Relaxed structures from a DFT study of interstitial H in amorphous In-Zn oxide (In:Zn = 5:1)

They can include metastable forms and reference structures, such as a clean host or a free molecule. Learned potentials proposed many of the starting structures, and made any amorphous part.

A periodic cell (HIn60O102Zn12, charge +1), relaxed in HSE06:
175
Lattice="13.2382 0 0 0 13.2382 0 0 0 13.2382" pbc="T T T"
O 7.386 2.047 0.173
In 11.072 1.575 0.332
Zn 7.292 8.376 0.343
In 13.056 12.165 0.315
O 6.041 6.825 0.535
O 2.046 8.296 0.523
Zn 7.876 0.074 0.555
O 12.394 8.422 0.573
In 2.317 10.27 0.635
In 5.365 1.931 0.667
In 4.019 7.55 0.939
In 5.453 11.095 0.88
O 10.496 6.144 0.98
O 10.302 3.33 1.133
O 5.914 13.131 1.078
O 1.377 3.354 1.201
O 11.182 11.217 1.183
In 3.338 4.228 1.428
In 0.716 7.057 1.503
O 12.393 0.573 1.638
O 9.448 0.654 1.593
In 1.368 1.378 1.69
O 2.665 6.085 1.669
O 4.217 9.624 1.677
O 7.947 4.731 1.792
O 0.79 10.976 1.85
O 3.702 2.215 1.952
In 8.402 2.645 2.235
O 7.862 7.999 2.202
Zn 9.625 7.194 2.285
In 12.218 9.654 2.251
O 7.17 11.266 2.25
O 13.072 5.494 2.48
In 6.574 6.11 2.545
In 11.21 4.551 2.59
In 10.839 12.717 2.792
O 6.502 1.945 2.852
O 4.9 7.372 3.025
O 10.268 8.94 3.016
O 4.713 4.674 3.211
In 6.178 13.025 3.249
In 8.218 9.844 3.312
O 1.554 0.325 3.39
O 13.081 8.111 3.435
O 12.511 3.235 3.711
O 12.179 11.316 3.701
In 4.588 2.681 3.826
O 9.712 3.38 3.784
O 10.297 6.087 3.786
In 4.556 9.352 3.786
In 1.088 11.507 3.899
H 10.392 8.685 3.966
In 0.788 4.6 4.109
O 2.494 9.828 4.08
O 4.929 11.381 4.221
O 10.224 0.532 4.43
O 9.536 11.076 4.424
O 4.617 0.731 4.496
In 4.041 6.18 4.562
O 2.295 3.188 4.716
O 1.982 6.386 4.699
Zn 11.805 6.984 4.691
O 6.71 9.398 4.668
O 6.98 5.9 4.754
In 11.191 2.257 4.921
In 1.263 8.447 4.926
In 8.945 4.947 4.986
O 7.165 13.019 5.126
In 1.418 1.246 5.29
In 11.346 10.405 5.449
Zn 3.696 12.428 5.359
Zn 6.646 7.685 5.65
O 4.496 8.025 5.609
O 10.822 8.413 5.639
O 12.908 5.663 5.696
O 0.19 10.115 5.68
O 1.839 12.345 5.689
O 12.709 1.121 5.837
In 9.143 12.624 5.755
O 5.082 3.048 5.912
In 6.254 11.09 5.908
O 7.969 3.342 5.968
In 5.825 1.077 6.244
Zn 6.415 4.438 6.265
O 3.728 5.457 6.665
O 9.955 5.52 6.695
In 3.188 3.404 6.848
In 1.618 6.005 6.882
O 4.943 12.486 6.943
O 2.756 1.411 6.972
O 10.939 2.858 6.965
O 7.879 7.93 7.061
O 1.608 8.062 7.053
O 7.998 11.3 7.114
O 11.256 11.712 7.094
O 1.153 4.044 7.34
In 11.836 4.759 7.279
In 0.83 11.258 7.273
O 9.521 0.62 7.447
In 9.902 7.481 7.391
In 3.663 8.793 7.403
In 11.749 0.675 7.634
In 8.839 2.631 7.643
O 5.488 9.885 7.556
O 6.889 1.325 7.966
O 6.545 5.143 8.013
O 11.862 6.856 8.195
O 2.653 10.603 8.181
O 0.358 13.037 8.227
In 7.534 9.534 8.28
In 7.99 12.825 8.642
In 4.698 5.619 8.746
O 9.746 9.208 8.717
In 2.225 0.62 8.79
O 13.128 10.081 8.841
In 0.208 7.975 8.876
In 4.638 11.45 8.863
O 4.088 7.566 8.964
In 11.134 10.748 9.017
O 3.499 3.91 9.083
O 12.259 4.293 9.338
O 1.391 6.205 9.278
In 1.232 4.079 9.448
O 8.956 3.481 9.536
Zn 5.761 1.262 9.616
O 9.347 6.597 9.568
O 6.636 11.505 9.585
O 4.14 0.146 9.688
O 11.468 1.177 9.725
In 7.732 5.34 9.721
O 9.538 11.85 9.72
Zn 11.248 5.96 10.005
O 1.397 2.065 10.05
O 7.147 8.86 10.219
O 7.781 0.734 10.442
In 1.878 10.444 10.356
O 5.87 2.976 10.46
O 5.886 6.143 10.512
O 3.997 10.175 10.482
O 1.645 12.574 10.492
In 10.95 3.159 10.553
In 5.086 8.294 10.681
In 9.707 8.355 10.662
O 1.105 8.519 10.714
In 9.836 0.156 10.993
In 13.235 0.814 11.011
O 11.626 7.568 11.068
O 11.194 10.146 11.143
In 3.948 3.346 11.181
In 7.361 10.675 11.318
In 7.72 2.6 11.382
In 1.976 6.725 11.396
O 2.121 4.469 11.45
O 10.813 4.915 11.725
O 9.767 2.018 11.921
O 7.772 4.706 11.854
Zn 12.799 9.13 11.949
In 3.069 13.134 11.911
O 3.859 7.259 12.027
O 12.504 2.55 12.131
O 11.653 13.056 12.176
O 4.079 1.582 12.262
O 0.811 10.701 12.328
Zn 5.949 5.472 12.369
O 8.586 12.043 12.432
O 8.86 9.071 12.451
O 0.375 6.086 12.749
O 6.174 9.765 12.726
In 0.495 4.046 12.752
Zn 11.682 6.671 12.793
In 10.137 10.699 12.792
O 1.268 0.436 13.034
O 4.747 4.066 13.098
In 9.283 4.796 13.233
O 3.636 11.691 13.21

A periodic cell (HIn60O102Zn12, charge +1), relaxed in r2SCAN:
175
Lattice="13.2382 0 0 0 13.2382 0 0 0 13.2382" pbc="T T T"
In 9.263 4.834 0.009
In 10.049 10.273 0.018
O 7.423 2.011 0.192
In 13.132 12.224 0.248
In 11.155 1.638 0.29
Zn 7.239 8.248 0.396
O 2.035 8.281 0.503
O 12.376 8.471 0.543
Zn 7.898 0.004 0.596
O 5.997 6.741 0.576
In 5.393 1.94 0.691
In 2.316 10.267 0.661
In 5.471 11.062 0.838
O 10.502 6.189 0.97
In 4.002 7.528 0.982
O 10.325 3.36 1.113
O 11.343 11.431 1.091
O 5.912 13.117 1.054
O 1.35 3.401 1.266
In 3.327 4.24 1.427
In 0.668 7.102 1.508
O 9.487 0.683 1.56
O 12.485 0.698 1.632
In 1.447 1.394 1.717
O 4.215 9.611 1.674
O 7.934 4.676 1.786
O 2.625 6.092 1.758
O 3.672 2.194 1.946
O 0.798 11.005 1.872
O 10.027 9.338 2.083
In 8.418 2.609 2.209
Zn 9.699 7.39 2.219
In 12.163 9.743 2.242
O 7.146 11.264 2.246
O 7.789 7.881 2.283
O 13.026 5.547 2.488
In 11.167 4.611 2.591
In 6.57 6.051 2.579
In 10.968 12.821 2.714
O 6.467 1.942 2.841
O 4.885 7.367 3.061
O 4.715 4.665 3.203
In 8.239 9.805 3.233
In 6.122 13.015 3.237
O 1.583 0.309 3.423
O 12.956 8.171 3.447
O 12.488 3.249 3.699
O 10.22 6.2 3.748
O 12.12 11.337 3.747
In 4.555 2.676 3.843
O 9.708 3.405 3.787
In 4.524 9.358 3.783
In 1.067 11.503 3.938
In 0.772 4.612 4.073
O 2.459 9.797 4.071
O 4.879 11.387 4.235
O 10.176 0.499 4.371
O 4.585 0.729 4.53
In 3.982 6.164 4.55
O 6.698 9.39 4.643
O 9.458 10.837 4.619
O 2.305 3.205 4.711
O 1.93 6.406 4.699
Zn 11.722 7.036 4.699
O 6.941 5.895 4.803
In 11.173 2.231 4.889
In 1.195 8.441 4.936
In 8.935 4.981 4.985
O 7.136 13.01 5.11
In 1.411 1.247 5.302
Zn 3.663 12.427 5.401
In 11.326 10.335 5.5
Zn 6.479 7.663 5.563
O 4.466 8.02 5.636
O 12.865 5.67 5.662
O 0.183 10.125 5.695
In 9.11 12.582 5.699
O 12.679 1.041 5.783
O 10.863 8.357 5.835
O 1.813 12.341 5.752
O 5.083 3.068 5.936
In 6.247 11.078 5.895
O 7.946 3.35 5.961
H 8.46 8.758 6.129
In 5.817 1.082 6.27
Zn 6.404 4.452 6.293
O 3.681 5.482 6.668
O 9.954 5.463 6.731
O 8.03 8.166 6.774
In 3.174 3.421 6.857
In 1.552 6.012 6.889
O 2.8 1.408 6.953
O 10.945 2.803 6.952
O 4.947 12.47 6.965
O 1.572 8.075 7.085
O 7.993 11.314 7.125
O 11.412 11.651 7.2
O 1.098 4.028 7.34
In 11.889 4.678 7.263
In 0.735 11.286 7.33
O 9.513 0.57 7.392
In 3.621 8.812 7.43
In 10.029 7.388 7.524
In 11.732 0.644 7.622
In 8.851 2.607 7.615
O 5.524 9.838 7.556
O 6.564 5.375 7.942
O 6.909 1.338 7.994
O 11.954 6.75 8.234
O 2.639 10.63 8.199
O 0.375 13.112 8.299
In 7.554 9.629 8.355
In 4.673 5.669 8.739
O 9.742 9.177 8.737
In 8.015 12.845 8.675
In 2.312 0.597 8.78
In 4.672 11.427 8.88
O 4.075 7.613 9.018
In 0.222 7.955 8.959
O 13.142 10.082 8.966
O 3.514 3.921 9.064
In 11.14 10.713 9.147
O 12.273 4.226 9.345
O 1.436 6.189 9.298
O 8.927 3.437 9.533
In 1.242 4.073 9.475
O 9.354 6.551 9.523
O 6.7 11.407 9.592
O 4.212 0.132 9.697
O 11.423 1.154 9.68
Zn 5.796 1.26 9.678
In 7.706 5.282 9.728
O 9.507 11.807 9.753
Zn 11.286 5.892 10.024
O 1.512 2.067 10.059
O 7.23 8.78 10.22
O 5.928 3.038 10.403
In 1.91 10.439 10.38
O 7.722 0.632 10.544
In 10.926 3.103 10.534
O 5.874 6.128 10.521
O 4.039 10.175 10.505
O 1.704 12.574 10.487
In 5.122 8.302 10.749
In 9.689 8.299 10.701
O 1.13 8.512 10.776
In 0.01 0.815 10.854
O 11.671 7.55 11.006
In 3.979 3.346 11.16
In 9.843 13.212 11.179
O 11.028 10.092 11.336
In 7.744 2.558 11.403
In 1.999 6.723 11.448
In 7.454 10.61 11.365
O 2.155 4.472 11.488
O 10.783 4.899 11.708
O 9.775 1.941 11.914
O 7.756 4.689 11.86
Zn 12.772 9.186 11.946
In 3.118 13.148 11.92
O 12.54 2.57 12.054
O 3.896 7.224 12.074
O 11.778 13.136 12.111
O 4.214 1.564 12.206
O 0.84 10.702 12.314
Zn 5.931 5.448 12.368
O 8.773 8.805 12.517
O 8.665 11.86 12.591
O 6.157 9.665 12.694
In 0.497 4.048 12.773
O 0.359 6.094 12.763
Zn 11.683 6.693 12.769
O 1.373 0.474 13.056
O 4.753 4.043 13.115
O 3.656 11.66 13.193

A periodic cell (HIn60O102Zn12, charge +1), relaxed in HSE06:
175
Lattice="13.2382 0 0 0 13.2382 0 0 0 13.2382" pbc="T T T"
In 9.267 4.822 0.003
In 10.033 10.296 0.005
O 7.405 2 0.176
In 13.119 12.215 0.231
In 11.152 1.653 0.284
Zn 7.223 8.266 0.403
Zn 7.897 0.004 0.604
O 5.979 6.747 0.574
O 2.041 8.3 0.589
O 12.407 8.445 0.566
In 5.382 1.918 0.658
In 2.309 10.276 0.683
In 5.454 11.079 0.876
O 10.487 6.175 0.971
In 3.997 7.535 0.976
O 10.321 3.364 1.12
O 11.342 11.426 1.08
O 5.904 13.118 1.078
O 1.392 3.365 1.236
In 3.352 4.221 1.444
In 0.688 7.073 1.515
O 9.493 0.69 1.553
O 12.47 0.704 1.615
In 1.424 1.382 1.727
O 2.652 6.069 1.716
O 4.218 9.619 1.693
O 7.911 4.679 1.76
O 0.789 11.019 1.869
O 3.724 2.202 1.963
O 10.02 9.348 2.06
In 8.42 2.625 2.201
Zn 9.698 7.393 2.219
In 12.162 9.733 2.231
O 7.79 7.892 2.281
O 7.157 11.284 2.259
O 13.042 5.527 2.492
In 11.162 4.617 2.597
In 6.574 6.067 2.576
In 10.981 12.828 2.7
O 6.517 1.924 2.858
O 4.883 7.366 3.065
O 4.721 4.663 3.226
In 8.242 9.82 3.231
In 6.148 13.012 3.253
O 1.55 0.319 3.43
O 12.94 8.177 3.466
O 12.445 3.275 3.724
O 10.227 6.2 3.749
O 12.115 11.324 3.729
In 4.651 2.668 3.828
O 9.687 3.417 3.784
In 4.514 9.358 3.789
In 1.057 11.502 3.931
In 0.741 4.607 4.112
O 2.452 9.8 4.074
O 4.892 11.376 4.242
O 10.206 0.481 4.371
O 4.616 0.728 4.523
In 3.974 6.17 4.541
O 6.71 9.4 4.639
O 9.458 10.829 4.627
O 2.25 3.204 4.732
O 1.929 6.411 4.691
Zn 11.701 7.049 4.731
O 6.963 5.9 4.793
In 11.146 2.237 4.901
In 1.191 8.446 4.925
In 8.946 4.989 4.996
O 7.147 12.999 5.123
In 1.395 1.244 5.312
Zn 3.67 12.429 5.387
Zn 6.495 7.67 5.544
In 11.334 10.343 5.491
O 4.467 8.026 5.63
O 12.871 5.685 5.693
O 0.185 10.129 5.692
O 1.815 12.337 5.728
In 9.119 12.576 5.695
O 12.671 1.089 5.812
O 5.093 3.042 5.934
O 10.867 8.383 5.87
In 6.253 11.074 5.898
O 7.973 3.378 5.987
H 8.443 8.789 6.159
In 5.818 1.056 6.279
Zn 6.41 4.442 6.299
O 3.694 5.461 6.641
O 9.968 5.528 6.713
In 3.171 3.409 6.824
O 8.02 8.19 6.795
O 10.922 2.852 6.933
In 1.58 6.009 6.872
O 2.774 1.409 6.959
O 4.947 12.458 6.958
O 1.583 8.062 7.069
O 7.987 11.312 7.134
O 11.386 11.65 7.18
O 1.126 4.05 7.342
In 11.864 4.711 7.273
In 0.768 11.267 7.318
O 9.527 0.581 7.369
In 3.632 8.807 7.423
In 10.021 7.423 7.547
In 11.742 0.622 7.621
In 8.859 2.601 7.621
O 5.517 9.849 7.56
O 6.92 1.309 7.985
O 6.566 5.343 7.964
O 2.64 10.604 8.196
O 11.936 6.788 8.268
O 0.392 13.076 8.272
In 7.531 9.636 8.375
In 4.681 5.633 8.732
In 8.048 12.84 8.671
In 2.302 0.594 8.783
O 9.711 9.194 8.778
In 0.248 7.962 8.924
O 13.129 10.07 8.935
In 4.682 11.423 8.88
O 4.081 7.574 8.972
O 3.522 3.908 9.056
In 11.146 10.708 9.122
O 12.271 4.247 9.335
O 1.427 6.189 9.305
O 8.928 3.446 9.524
In 1.245 4.07 9.452
O 9.335 6.579 9.543
O 6.722 11.419 9.607
O 4.201 0.115 9.671
Zn 5.805 1.232 9.666
O 11.468 1.197 9.652
In 7.709 5.294 9.739
O 9.592 11.879 9.713
O 1.486 2.063 10.036
Zn 11.284 5.906 10.041
O 7.135 8.787 10.217
O 5.919 2.99 10.428
In 1.916 10.438 10.388
O 7.755 0.64 10.524
In 10.931 3.11 10.523
O 5.851 6.093 10.527
O 4.031 10.157 10.476
O 1.693 12.576 10.498
In 5.079 8.267 10.706
In 9.722 8.31 10.722
In 13.234 0.835 10.849
O 1.125 8.513 10.754
O 11.655 7.54 11.061
In 3.981 3.333 11.154
In 9.832 13.211 11.198
O 11.029 10.091 11.344
In 7.75 2.552 11.393
In 1.982 6.707 11.413
In 7.407 10.581 11.385
O 2.158 4.457 11.454
O 10.768 4.882 11.7
O 9.786 1.942 11.902
O 7.766 4.676 11.855
In 3.085 13.135 11.942
Zn 12.774 9.172 11.957
O 12.547 2.581 12.063
O 3.846 7.268 12.06
O 11.78 13.149 12.099
O 4.169 1.552 12.205
O 0.849 10.693 12.32
Zn 5.945 5.425 12.385
O 8.744 8.85 12.481
O 8.65 11.858 12.567
In 0.543 4.027 12.762
O 0.385 6.068 12.763
Zn 11.704 6.667 12.8
O 6.156 9.704 12.755
O 1.366 0.45 13.089
O 4.743 4.024 13.104
O 3.649 11.646 13.19

A periodic cell (HIn60O102Zn12, charge +1), relaxed in r2SCAN:
175
Lattice="13.2382 0 0 0 13.2382 0 0 0 13.2382" pbc="T T T"
In 9.275 4.863 0.001
In 10.052 10.249 0.006
O 7.426 2.01 0.193
In 13.124 12.216 0.243
In 11.161 1.663 0.291
Zn 7.247 8.207 0.324
O 5.971 6.743 0.546
O 12.343 8.495 0.523
Zn 7.915 -0.001 0.593
O 2.02 8.335 0.569
In 5.392 1.933 0.689
In 2.331 10.306 0.727
In 5.486 11.084 0.833
O 10.539 6.194 0.96
In 3.982 7.544 0.969
O 10.321 3.377 1.106
O 11.336 11.422 1.086
O 5.932 13.124 1.064
O 1.351 3.396 1.264
In 3.33 4.237 1.433
In 0.656 7.108 1.493
O 9.501 0.698 1.557
O 12.495 0.707 1.628
In 1.461 1.39 1.701
O 2.605 6.084 1.672
O 4.252 9.632 1.674
O 7.939 4.695 1.779
O 3.669 2.185 1.949
O 0.771 11.034 1.897
O 10.006 9.348 2.123
In 8.408 2.625 2.18
Zn 9.716 7.378 2.207
O 7.791 7.828 2.228
In 12.154 9.737 2.239
O 7.21 11.302 2.227
O 13.038 5.541 2.483
In 11.178 4.602 2.589
In 6.541 6.045 2.56
In 10.989 12.843 2.682
O 6.477 1.956 2.836
O 4.863 7.362 3.034
In 8.151 9.724 3.137
O 4.703 4.666 3.198
In 6.193 13.027 3.25
O 1.57 0.312 3.419
O 12.972 8.176 3.439
O 12.479 3.243 3.709
O 10.225 6.183 3.74
In 4.546 2.68 3.845
O 9.703 3.37 3.773
In 4.553 9.356 3.789
O 12.032 11.298 3.762
In 1.081 11.507 3.947
O 2.48 9.796 4.017
In 0.785 4.599 4.069
O 4.911 11.405 4.225
O 10.184 0.396 4.399
O 4.666 0.742 4.531
In 4.037 6.175 4.586
O 6.69 9.398 4.615
O 2.311 3.19 4.701
O 1.966 6.386 4.683
Zn 11.743 7.009 4.68
O 6.921 5.885 4.786
O 9.324 10.545 4.849
In 11.151 2.198 4.875
In 8.907 4.953 4.948
In 1.247 8.422 4.897
O 7.248 12.99 5.116
In 1.4 1.254 5.302
Zn 3.719 12.48 5.397
H 8.915 9.985 5.537
In 11.447 10.279 5.537
O 12.884 5.661 5.647
Zn 6.613 7.694 5.641
O 4.507 8.023 5.63
O 0.282 10.172 5.655
O 1.874 12.353 5.739
O 12.666 1.027 5.772
O 10.967 8.333 5.847
O 5.076 3.072 5.931
O 7.914 3.295 5.928
In 6.26 11.099 5.896
In 9.229 12.547 5.857
In 5.937 1.122 6.235
Zn 6.402 4.459 6.272
O 9.903 5.432 6.701
O 3.691 5.489 6.687
O 10.949 2.813 6.93
In 3.183 3.422 6.869
In 1.555 6.023 6.887
O 7.939 8.057 6.938
O 2.757 1.419 6.961
O 1.579 8.089 7.048
O 4.995 12.528 6.96
O 11.132 11.711 7.062
In 11.853 4.713 7.24
O 7.991 11.318 7.151
O 1.117 4.036 7.332
In 0.869 11.259 7.327
In 9.886 7.405 7.441
In 3.643 8.783 7.42
O 9.507 0.643 7.483
O 5.486 9.879 7.541
In 11.74 0.697 7.638
In 8.845 2.67 7.621
O 6.904 1.373 8.027
O 6.548 5.222 7.993
O 11.864 6.75 8.185
O 2.669 10.603 8.244
O 0.352 13.055 8.238
In 7.537 9.546 8.308
O 9.744 9.188 8.73
In 7.988 12.869 8.703
In 2.27 0.6 8.776
In 4.683 5.657 8.753
O 13.04 10.074 8.808
In 0.113 7.962 8.945
In 4.683 11.453 8.861
O 4.077 7.605 9.027
O 3.497 3.926 9.08
In 11.092 10.745 9.075
O 12.261 4.236 9.32
O 1.379 6.215 9.279
O 8.939 3.451 9.549
In 1.22 4.085 9.463
O 9.337 6.561 9.532
O 6.683 11.433 9.577
O 4.18 0.145 9.702
O 11.48 1.173 9.701
Zn 5.756 1.289 9.665
In 7.71 5.299 9.742
O 9.504 11.838 9.757
Zn 11.24 5.906 9.977
O 1.498 2.074 10.055
O 7.231 8.822 10.248
O 5.909 3.035 10.439
In 1.981 10.435 10.432
In 10.937 3.122 10.536
O 5.873 6.147 10.538
O 4.088 10.208 10.529
O 1.682 12.566 10.472
O 7.715 0.625 10.586
In 5.139 8.311 10.748
In 9.698 8.32 10.673
O 1.102 8.558 10.72
In 0.028 0.852 10.932
O 11.701 7.57 10.943
In 3.953 3.348 11.17
In 9.85 13.223 11.192
O 11.031 10.115 11.325
In 7.445 10.663 11.333
In 7.744 2.559 11.403
In 1.981 6.75 11.384
O 2.137 4.495 11.47
O 10.789 4.932 11.696
O 9.784 1.959 11.91
O 7.759 4.686 11.867
Zn 12.767 9.219 11.929
In 3.117 13.144 11.894
O 12.544 2.614 12.079
O 3.844 7.301 12.056
O 11.769 13.162 12.14
O 4.178 1.572 12.227
O 0.868 10.706 12.338
Zn 5.937 5.423 12.368
O 8.84 8.715 12.543
O 8.679 11.85 12.592
O 0.36 6.141 12.737
Zn 11.675 6.713 12.717
O 6.211 9.7 12.71
In 0.504 4.097 12.791
O 1.351 0.482 13.023
O 4.752 4.036 13.119
O 3.652 11.694 13.215

A periodic cell (HIn60O102Zn12, charge +1), relaxed in HSE06:
175
Lattice="13.2382 0 0 0 13.2382 0 0 0 13.2382" pbc="T T T"
O 7.407 2.003 0.177
In 13.113 12.208 0.225
In 11.16 1.677 0.284
Zn 7.216 8.228 0.335
O 5.95 6.744 0.546
Zn 7.907 0.004 0.595
O 12.383 8.46 0.553
In 5.38 1.915 0.659
O 2.029 8.348 0.665
In 2.323 10.312 0.745
In 5.458 11.104 0.874
O 10.512 6.182 0.959
In 3.976 7.547 0.968
O 10.319 3.379 1.115
O 11.338 11.421 1.078
O 5.92 13.127 1.091
O 1.392 3.363 1.236
O 9.504 0.702 1.548
In 3.354 4.219 1.452
In 0.676 7.077 1.502
O 12.479 0.713 1.612
O 2.63 6.059 1.639
In 1.438 1.378 1.71
O 4.246 9.643 1.7
O 7.913 4.692 1.752
O 0.765 11.047 1.894
O 3.717 2.191 1.967
O 9.995 9.357 2.088
In 8.41 2.637 2.177
Zn 9.712 7.381 2.209
O 7.788 7.84 2.221
In 12.154 9.727 2.225
O 7.211 11.316 2.24
O 13.051 5.524 2.493
In 11.174 4.61 2.595
In 6.545 6.055 2.559
In 10.997 12.851 2.672
O 6.523 1.939 2.854
O 4.865 7.361 3.036
In 8.149 9.736 3.129
O 4.712 4.664 3.221
In 6.216 13.025 3.269
O 1.538 0.319 3.423
O 12.953 8.186 3.465
O 12.441 3.269 3.731
O 10.232 6.187 3.738
O 12.03 11.289 3.739
In 4.637 2.671 3.833
O 9.685 3.386 3.773
In 4.548 9.353 3.799
In 1.076 11.503 3.939
O 2.479 9.802 4.034
In 0.756 4.595 4.109
O 4.931 11.391 4.238
O 10.211 0.393 4.397
O 4.688 0.735 4.526
In 4.027 6.183 4.575
O 6.704 9.399 4.612
O 2.266 3.187 4.72
O 1.964 6.392 4.678
Zn 11.721 7.024 4.718
O 6.948 5.889 4.777
O 9.324 10.555 4.832
In 11.128 2.212 4.889
In 1.243 8.428 4.886
In 8.922 4.966 4.963
O 7.255 12.982 5.131
In 1.391 1.249 5.309
Zn 3.726 12.469 5.388
H 8.923 10.001 5.523
In 11.455 10.289 5.515
Zn 6.639 7.697 5.633
O 4.5 8.028 5.624
O 0.284 10.178 5.649
O 12.89 5.677 5.682
O 1.874 12.351 5.716
O 12.664 1.081 5.799
O 5.092 3.041 5.931
O 10.954 8.367 5.875
In 6.274 11.091 5.901
In 9.24 12.549 5.851
O 7.95 3.335 5.962
In 5.924 1.084 6.252
Zn 6.411 4.448 6.283
O 3.708 5.463 6.656
O 9.928 5.509 6.679
In 3.184 3.404 6.837
O 10.931 2.862 6.919
In 1.589 6.014 6.869
O 2.739 1.414 6.969
O 1.586 8.073 7.034
O 7.929 8.067 6.97
O 11.117 11.709 7.023
O 4.995 12.506 6.958
O 7.995 11.312 7.155
O 1.152 4.05 7.332
In 11.829 4.754 7.256
In 0.89 11.251 7.312
In 3.651 8.784 7.411
O 9.529 0.653 7.459
In 9.876 7.445 7.468
O 5.482 9.886 7.545
In 11.752 0.703 7.64
In 8.851 2.656 7.634
O 6.919 1.333 8.017
O 6.554 5.214 8.008
O 11.848 6.797 8.221
O 2.666 10.583 8.24
O 0.364 13.033 8.216
In 7.511 9.546 8.331
In 4.687 5.621 8.74
In 8.027 12.853 8.703
In 2.264 0.593 8.782
O 9.705 9.214 8.781
O 13.016 10.06 8.753
In 0.158 7.975 8.883
In 4.703 11.442 8.871
O 4.069 7.562 8.978
In 11.096 10.742 9.027
O 3.508 3.909 9.067
O 12.264 4.263 9.313
O 1.374 6.212 9.274
In 1.227 4.078 9.439
O 8.939 3.466 9.542
O 9.324 6.591 9.564
O 6.722 11.429 9.602
O 4.175 0.119 9.684
O 11.535 1.237 9.672
Zn 5.772 1.251 9.661
O 9.623 11.937 9.703
In 7.709 5.321 9.751
O 1.486 2.069 10.041
Zn 11.245 5.926 9.998
O 7.106 8.803 10.236
In 1.991 10.434 10.445
O 5.901 2.984 10.459
In 10.942 3.134 10.526
O 5.836 6.1 10.541
O 4.08 10.187 10.504
O 1.673 12.564 10.483
O 7.75 0.637 10.562
In 5.08 8.263 10.704
In 9.748 8.335 10.7
O 1.094 8.562 10.686
In 0.015 0.873 10.925
O 11.688 7.558 11.015
In 3.957 3.335 11.16
In 9.829 13.221 11.222
In 1.957 6.735 11.348
O 11.032 10.113 11.346
In 7.751 2.558 11.39
O 2.142 4.481 11.432
In 7.394 10.588 11.369
O 10.776 4.913 11.694
O 9.795 1.963 11.9
O 7.766 4.678 11.86
Zn 12.765 9.199 11.94
In 3.086 13.136 11.914
O 3.785 7.338 12.046
O 12.553 2.623 12.088
O 11.77 13.176 12.127
O 4.138 1.561 12.224
O 0.874 10.691 12.345
Zn 5.945 5.399 12.385
O 8.764 8.823 12.476
O 8.652 11.853 12.563
O 0.388 6.11 12.741
In 0.556 4.072 12.776
Zn 11.698 6.674 12.755
O 6.179 9.728 12.776
O 1.343 0.463 13.05
O 4.739 4.014 13.11
In 9.276 4.842 13.233
In 10.031 10.288 13.232
O 3.639 11.681 13.209
